Relaxed surfaces of NaNdCoSi (P4/nmm)

Miller indices refer to the conventional cell with roughly a = 4.0 Å, c = 11.9 Å. A slab's termination, or an adsorbate's site, needn't be the most stable one. Unless it was free, the lattice is the bulk crystal's, which may come from another functional.

A (001) slab (4 Co, 4 Na, 4 Nd and 4 Si atoms), relaxed in r2SCAN+rVV10 with the first 4 atoms held:
16
Lattice="5.5333 0 0 0 5.6115 0 0 0 25.2331" pbc="T T F"
Nd 1.383 0 12.908
Nd 4.15 2.806 12.908
Si 4.15 0 14.038
Si 1.383 2.806 14.038
Na 1.383 0 7.621
Na 4.15 2.806 7.621
Na 4.15 0 10.113
Na 1.383 2.806 10.113
Co 0 1.403 15.188
Co 2.767 1.403 15.188
Co 0 4.209 15.188
Co 2.767 4.209 15.188
Si 1.383 0 16.366
Si 4.15 2.806 16.366
Nd 4.15 0 17.438
Nd 1.383 2.806 17.438

A (102) slab (16 Co, 16 Na, 16 Nd and 16 Si atoms), relaxed in r2SCAN+rVV10 with the first 24 atoms held:
64
Lattice="7.8807 0 0 0.1106 14.7707 0 0 0 28.4136" pbc="T T F"
Nd 0.861 3.907 12.156
Nd 4.801 3.907 12.156
Na 2.803 0.505 12.339
Na 6.744 0.505 12.339
Na 0.916 12.221 12.742
Na 4.856 12.221 12.742
Nd 2.858 8.819 12.925
Nd 6.799 8.819 12.925
Co 2.831 5.838 13.374
Co 6.771 5.838 13.374
Si 0.861 6.813 13.989
Si 4.801 6.813 13.989
Si 2.803 3.812 14.425
Si 6.744 3.812 14.425
Co 0.833 4.787 15.04
Co 4.773 4.787 15.04
Nd 0.805 1.805 15.488
Nd 4.746 1.805 15.488
Na 2.858 13.173 15.672
Na 6.799 13.173 15.672
Na 0.861 10.12 16.075
Na 4.801 10.12 16.075
Nd 2.803 6.717 16.258
Nd 6.744 6.717 16.258
Si 2.885 8.251 7.721
Si 6.826 8.251 7.721
Co 0.918 8.894 8.523
Co 4.858 8.894 8.523
Nd 0.901 6.173 8.794
Nd 4.842 6.173 8.794
Na 2.843 2.714 9.126
Na 6.783 2.714 9.126
Nd 2.877 10.738 9.26
Nd 6.817 10.738 9.26
Na 0.948 14.299 9.467
Na 4.888 14.299 9.467
Co 2.885 7.971 10.101
Co 6.825 7.971 10.101
Si 0.907 8.962 10.74
Si 4.848 8.962 10.74
Si 2.864 5.919 11.069
Si 6.804 5.919 11.069
Co 0.9 6.896 11.712
Co 4.84 6.896 11.712
Co 2.764 3.728 16.702
Co 6.705 3.728 16.702
Si 0.8 4.705 17.344
Si 4.74 4.705 17.344
Si 2.756 1.662 17.674
Si 6.697 1.662 17.674
Co 0.779 2.653 18.313
Co 4.719 2.653 18.313
Na 2.827 11.095 18.946
Na 6.767 11.095 18.946
Nd 0.897 14.656 19.154
Nd 4.838 14.656 19.154
Na 0.821 7.91 19.288
Na 4.761 7.91 19.288
Nd 2.762 4.451 19.62
Nd 6.703 4.451 19.62
Co 2.746 1.73 19.891
Co 6.687 1.73 19.891
Si 0.779 2.373 20.692
Si 4.719 2.373 20.692

A (001) slab (4 Co, 4 Na, 4 Nd and 4 Si atoms), relaxed in r2SCAN+rVV10:
16
Lattice="5.5333 0 0 0 5.6115 0 0 0 25.6453" pbc="T T F"
Na 4.15 0 7.744
Na 1.383 2.806 7.744
Nd 1.383 0 10.544
Nd 4.15 2.806 10.544
Si 4.15 0 11.678
Si 1.383 2.806 11.678
Co 0 1.403 12.823
Co 2.767 1.403 12.823
Co 0 4.209 12.823
Co 2.767 4.209 12.823
Si 1.383 0 13.967
Si 4.15 2.806 13.967
Nd 4.15 0 15.101
Nd 1.383 2.806 15.101
Na 1.383 0 17.901
Na 4.15 2.806 17.901

A (103) slab (16 Co, 16 Na, 16 Nd and 16 Si atoms, net moment 1.3 μB), relaxed in r2SCAN+rVV10 with the first 18 atoms held:
64
Lattice="7.8807 0 0 -3.7744 17.1985 0 0 0 27.143" pbc="T T F"
Co 0.999 9.752 11.436
Co 4.939 9.752 11.436
Co -0.999 8.398 12.867
Co 2.941 8.398 12.867
Nd -0.971 11.41 13.004
Nd 2.969 11.41 13.004
Si -1.027 6.207 13.505
Si 2.914 6.207 13.505
Na -2.914 14.784 13.484
Na 1.027 14.784 13.484
Na 2.858 0.659 13.68
Na 6.799 0.659 13.68
Si 0.971 9.236 13.659
Si 4.912 9.236 13.659
Nd 0.916 4.032 14.16
Nd 4.856 4.032 14.16
Co 0.944 7.044 14.298
Co 4.884 7.044 14.298
Si -0.951 11.82 7.782
Si 2.992 11.806 7.779
Na 0.983 2.51 7.938
Na 4.924 2.506 7.935
Na -0.981 5.935 8.094
Na 2.957 5.937 8.094
Nd 1.004 9.583 8.429
Nd 4.949 9.58 8.43
Co 1.028 12.32 8.683
Co 4.959 12.313 8.69
Nd -0.958 14.003 9.731
Nd 2.98 14 9.715
Co -0.949 11.127 10.066
Co 2.988 11.125 10.066
Si -0.975 8.93 10.622
Si 2.966 8.93 10.622
Na 0.872 0.239 10.68
Na 4.816 0.239 10.682
Na 2.907 3.378 10.885
Na 6.848 3.378 10.886
Si 1.014 11.978 10.875
Si 4.953 11.974 10.881
Nd 0.969 6.758 11.286
Nd 4.909 6.759 11.287
Co -1.055 5.677 15.713
Co 2.879 5.674 15.715
Nd -1.023 8.664 15.862
Nd 2.918 8.664 15.861
Si 2.874 3.459 16.277
Si 6.817 3.462 16.274
Na 0.986 12.06 16.302
Na 4.921 12.059 16.305
Si 4.859 6.528 16.55
Na -0.942 15.23 16.517
Na 2.994 15.234 16.52
Si 0.918 6.53 16.553
Co 0.902 4.32 17.081
Co 4.842 4.318 17.079
Nd 0.902 1.457 17.42
Nd 4.848 1.455 17.409
Co 2.869 3.133 18.472
Co 6.814 3.139 18.47
Nd 2.883 5.848 18.702
Nd -1.061 5.851 18.702
Si 0.903 3.637 19.377
Si 4.843 3.624 19.376

A (103) slab (16 Co, 16 Na, 16 Nd and 16 Si atoms), relaxed in r2SCAN+rVV10 with the first 20 atoms held:
64
Lattice="7.8807 0 0 -3.7744 17.1985 0 0 0 27.1216" pbc="T T F"
Co 0.833 1.629 11.414
Co 4.773 1.629 11.414
Co 2.776 0.275 12.845
Co 6.716 0.275 12.845
Nd 2.803 3.287 12.983
Nd 6.744 3.287 12.983
Na 0.861 6.66 13.463
Na 4.801 6.66 13.463
Si -1.027 15.282 13.484
Si 2.914 15.282 13.484
Si 0.805 1.112 13.638
Si 4.746 1.112 13.638
Na -1.082 9.734 13.659
Na 2.858 9.734 13.659
Nd 0.916 13.107 14.139
Nd 4.856 13.107 14.139
Co -2.997 16.119 14.276
Co 0.944 16.119 14.276
Co -1.054 14.766 15.707
Co 2.886 14.766 15.707
Si 2.825 3.692 7.76
Si 6.765 3.692 7.76
Na -0.979 15.104 8.078
Na 2.962 15.104 8.078
Nd 0.842 1.459 8.399
Nd 4.783 1.459 8.399
Co 0.857 4.181 8.67
Co 4.798 4.181 8.67
Nd -1.127 5.867 9.725
Nd 2.813 5.867 9.725
Co 2.823 2.998 10.047
Co 6.764 2.998 10.047
Si 2.8 0.812 10.604
Si 6.741 0.812 10.604
Na 0.887 9.282 10.618
Na 4.827 9.282 10.618
Na -1.044 12.47 10.806
Na 2.896 12.47 10.806
Si 0.847 3.844 10.862
Si 4.788 3.844 10.862
Nd -2.972 15.839 11.275
Nd 0.968 15.839 11.275
Nd 2.751 0.555 15.847
Nd 6.691 0.555 15.847
Na 0.823 3.924 16.316
Na 4.763 3.924 16.316
Si -1.068 12.55 16.26
Si 2.872 12.55 16.26
Na -1.108 7.112 16.504
Na 2.832 7.112 16.504
Si -3.021 15.583 16.518
Si 0.919 15.583 16.518
Co 0.896 13.396 17.075
Co 4.836 13.396 17.075
Nd 0.906 10.527 17.397
Nd 4.846 10.527 17.397
Co -1.079 12.213 18.452
Co 2.862 12.213 18.452
Nd -1.064 14.935 18.722
Nd 2.877 14.935 18.722
Na 0.757 1.29 19.043
Na 4.698 1.29 19.043
Si 0.894 12.702 19.362
Si 4.835 12.702 19.362

A (104) slab (20 Co, 20 Na, 20 Nd and 20 Si atoms), relaxed in r2SCAN+rVV10 with the first 34 atoms held:
80
Lattice="7.8807 0 0 0.2212 20.111 0 0 0 29.5889" pbc="T T F"
Co 0.999 8.533 12.359
Co 4.939 8.533 12.359
Na 1.082 16.309 12.655
Na 5.022 16.309 12.655
Na 3.08 19.324 13.287
Na 7.02 19.324 13.287
Co 2.941 6.989 13.583
Co 6.882 6.989 13.583
Si 2.914 4.729 13.903
Si 6.854 4.729 13.903
Nd 2.969 9.951 14.148
Nd 6.909 9.951 14.148
Nd 0.916 2.484 14.242
Nd 4.856 2.484 14.242
Si 0.971 7.705 14.486
Si 4.912 7.705 14.486
Co 0.944 5.445 14.807
Co 4.884 5.445 14.807
Na 1.027 13.221 15.103
Na 4.967 13.221 15.103
Na 3.024 16.236 15.734
Na 6.965 16.236 15.734
Co 2.886 3.901 16.03
Co 6.826 3.901 16.03
Si 2.858 1.642 16.351
Si 6.799 1.642 16.351
Nd 2.914 6.863 16.595
Nd 6.854 6.863 16.595
Nd 1.082 19.507 16.689
Nd 5.022 19.507 16.689
Si 0.916 4.618 16.934
Si 4.856 4.618 16.934
Co 0.888 2.358 17.254
Co 4.829 2.358 17.254
Na 0.965 1.966 7.897
Na 4.905 1.966 7.897
Na 2.951 5.237 8.532
Na 6.892 5.238 8.532
Si 2.98 11.09 9.043
Si 6.92 11.092 9.043
Nd 1 8.786 9.362
Nd 4.941 8.785 9.362
Co 1.013 11.455 10.011
Co 4.952 11.454 10.011
Na 1.131 19.082 10.091
Na 5.071 19.082 10.091
Na 2.912 2.177 10.893
Na 6.853 2.177 10.893
Co 2.981 10.076 11.208
Co 6.921 10.077 11.207
Nd 2.981 12.976 11.284
Nd 6.922 12.976 11.285
Si 2.965 7.823 11.432
Si 6.905 7.823 11.432
Nd 0.967 5.58 11.784
Nd 4.907 5.58 11.784
Si 1.008 10.808 12.128
Si 4.948 10.808 12.128
Na 0.984 10.147 17.53
Na 4.923 10.147 17.53
Na 2.999 13.258 18.194
Na 6.939 13.258 18.194
Co 2.836 0.831 18.463
Co 6.776 0.83 18.463
Si 3.05 18.67 18.706
Si 6.991 18.669 18.706
Nd 2.866 3.765 19.019
Nd 6.806 3.765 19.019
Si 0.871 1.564 19.422
Si 4.812 1.564 19.423
Nd 1.078 16.527 19.55
Nd 5.017 16.527 19.551
Co 1.08 19.41 19.618
Co 5.02 19.41 19.618
Co 3.051 18.044 20.832
Co 6.99 18.043 20.833
Nd 2.836 0.579 21.447
Nd 6.777 0.578 21.447
Si 1.082 18.402 21.799
Si 5.022 18.403 21.8

A (104) slab (20 Co, 20 Na, 20 Nd and 20 Si atoms), relaxed in r2SCAN+rVV10 with the first 32 atoms held:
80
Lattice="7.8807 0 0 0.2212 20.111 0 0 0 29.5735" pbc="T T F"
Na 2.969 13.149 12.655
Na 6.909 13.149 12.655
Co 2.831 0.814 12.951
Co 6.771 0.814 12.951
Si 3.024 18.665 13.271
Si 6.965 18.665 13.271
Nd 2.858 3.776 13.516
Nd 6.799 3.776 13.516
Nd 1.027 16.419 13.61
Nd 4.967 16.419 13.61
Si 0.861 1.53 13.854
Si 4.801 1.53 13.854
Co 1.054 19.381 14.175
Co 4.995 19.381 14.175
Na 0.916 7.046 14.471
Na 4.856 7.046 14.471
Na 2.914 10.061 15.103
Na 6.854 10.061 15.103
Co 2.997 17.837 15.399
Co 6.937 17.837 15.399
Si 2.969 15.578 15.719
Si 6.909 15.578 15.719
Nd 2.803 0.688 15.964
Nd 6.744 0.688 15.964
Nd 0.971 13.332 16.057
Nd 4.912 13.332 16.057
Si 1.027 18.554 16.302
Si 4.967 18.554 16.302
Co 0.999 16.294 16.622
Co 4.939 16.294 16.622
Na 0.861 3.959 16.918
Na 4.801 3.959 16.918
Na 3.071 19.282 7.92
Na 7.012 19.282 7.92
Si 2.877 4.926 8.409
Si 6.818 4.926 8.409
Nd 0.896 2.622 8.727
Nd 4.837 2.622 8.727
Co 0.91 5.279 9.378
Co 4.851 5.279 9.378
Na 3.022 16.189 10.212
Na 6.962 16.189 10.212
Co 2.878 3.907 10.574
Co 6.819 3.907 10.574
Nd 2.88 6.799 10.666
Nd 6.82 6.799 10.666
Si 2.859 1.663 10.809
Si 6.8 1.663 10.809
Nd 1.079 19.524 11.161
Nd 5.02 19.524 11.161
Si 0.903 4.636 11.499
Si 4.844 4.636 11.499
Co 0.895 2.364 11.739
Co 4.835 2.364 11.739
Na 0.955 10.038 12.029
Na 4.896 10.038 12.029
Na 2.874 7.07 17.545
Na 6.815 7.07 17.545
Co 2.935 14.744 17.835
Co 6.875 14.744 17.835
Si 2.926 12.471 18.075
Si 6.867 12.471 18.075
Nd 2.972 17.695 18.413
Nd 6.912 17.695 18.413
Si 0.971 15.445 18.765
Si 4.911 15.445 18.765
Nd 0.95 10.309 18.907
Nd 4.891 10.309 18.907
Co 0.951 13.201 18.999
Co 4.892 13.201 18.999
Na 0.808 0.919 19.361
Na 4.748 0.919 19.361
Co 2.919 11.829 20.196
Co 6.86 11.829 20.196
Nd 2.934 14.486 20.847
Nd 6.874 14.486 20.847
Si 0.952 12.181 21.164
Si 4.893 12.181 21.164
Na 0.98 17.936 21.653
Na 4.92 17.936 21.653
